Relaxed crystal structures

BaFeO3 (P63mc), relaxed in r2SCAN+U:
{"group": "P6_3mc", "cell": {"a": 5.683, "c": 9.372}, "sites": [["Ba", "2a", 0, 0, 0.01], ["Ba", "2b", "1/3", "2/3", 0.2527], ["Fe", "2b", "1/3", "2/3", 0.6159], ["Fe", "2b", "1/3", "2/3", 0.8941], ["O", "6c", 0.4953, 0.5047, 0.5012], ["O", "6c", 0.1851, 0.8149, 0.7413]]}

Li5Fe3O8 (P2/m), relaxed in r2SCAN+U:
{"group": "P2/m", "cell": {"a": 5.046, "b": 2.911, "c": 9.973, "beta": 108.26}, "sites": [["Fe", "1a", 0, 0, 0], ["Fe", "1c", 0, 0, 0.5], ["Fe", "1h", 0.5, 0.5, 0.5], ["Li", "1e", 0.5, 0.5, 0], ["Li", "2n", -0.008, 0.5, 0.2392], ["Li", "2m", 0.5241, 0, 0.242], ["O", "2n", 0.2176, 0.5, 0.108], ["O", "2m", 0.7786, 0, 0.1121], ["O", "2n", 0.2414, 0.5, 0.6208], ["O", "2m", 0.739, 0, 0.617]]}
